Relaxed crystal structures

Bi3SbTe4Se2 (R-3m), relaxed in r2SCAN+rVV10:
{"group": "R-3m", "cell": {"a": 8.56, "c": 30.761}, "sites": [["Bi", "18h", 0.1657, 0.8343, 0.7262], ["Sb", "6c", 0, 0, 0.393], ["Se", "3a", 0, 0, 0], ["Te", "6c", 0, 0, 0.2156], ["Se", "9e", 0.5, 0, 0], ["Te", "18h", 0.1626, 0.8374, 0.5507]]}

Sb2PoTe2 (R-3m), relaxed in r2SCAN+rVV10:
{"group": "R-3m", "cell": {"a": 4.323, "c": 31.078}, "sites": [["Sb", "6c", 0, 0, 0.3996], ["Po", "3a", 0, 0, 0], ["Te", "6c", 0, 0, 0.2128]]}

Sb2Te3 (R-3m), no spin, relaxed in r2SCAN+rVV10:
{"group": "R-3m", "cell": {"a": 4.284, "c": 30.998}, "sites": [["Sb", "6c", 0, 0, 0.3971], ["Te", "3a", 0, 0, 0], ["Te", "6c", 0, 0, 0.2148]]}

Bi3SbPo2Te4 (R-3m), relaxed in r2SCAN+rVV10:
{"group": "R-3m", "cell": {"a": 8.807, "c": 31.448}, "sites": [["Bi", "18h", 0.1659, 0.8341, 0.7338], ["Sb", "6c", 0, 0, 0.3992], ["Po", "3a", 0, 0, 0], ["Te", "6c", 0, 0, 0.2109], ["Po", "9e", 0.5, 0, 0], ["Te", "18h", 0.162, 0.838, 0.5466]]}
